Relaxed point defects in IrOsZnTa (F-43m)

Each is one defect in a periodic cell, named by the atoms that it adds and removes. Nearby atoms may have rearranged, and its site needn't be the most stable one. Unless it was free, the lattice is the bulk crystal's, which may come from another functional.

One interstitial H atom (HIr8Os8Ta8Zn8, net moment 0.6 μB), relaxed in r2SCAN with the lattice free:
33
Lattice="-6.1574 6.2995 0.0101 6.1473 0 6.1473 6.1675 0 -6.1675" pbc="T T T"
Os 4.639 1.563 -4.65
Os 1.543 4.687 -4.649
Zn 3.094 0.009 -3.098
Ta 3.076 3.137 -3.116
Zn 6.13 3.138 -3.088
Ta -0.006 6.255 -3.099
Zn 3.096 6.267 -3.097
Os 1.542 1.563 -1.553
Ir 4.617 1.552 -1.575
Os 7.692 1.563 -1.597
Os -1.54 4.675 -1.565
Ir 1.542 4.715 -1.555
Os 4.617 4.722 -1.575
Zn 6.14 0.009 -0.052
Ta 9.24 0.019 -0.051
Zn 3.104 3.138 -0.062
Zn 6.139 6.267 -0.054
Ta 0.006 3.142 -0.019
Ta 6.158 3.137 -0.034
Zn 9.225 3.136 -0.036
Ta -3.074 6.255 -0.031
Ir 1.533 1.397 1.509
Os 4.595 1.563 1.5
Ir 7.691 1.586 1.498
H 1.533 3.139 1.509
Ir -1.53 4.715 1.517
Ir 4.596 4.715 1.5
Os 1.533 4.846 1.509
Ta 6.141 0.019 3.048
Ta 3.061 3.142 3.036
Zn 6.156 3.136 3.033
Ir 4.607 1.595 4.582
Ir 1.524 4.715 4.572
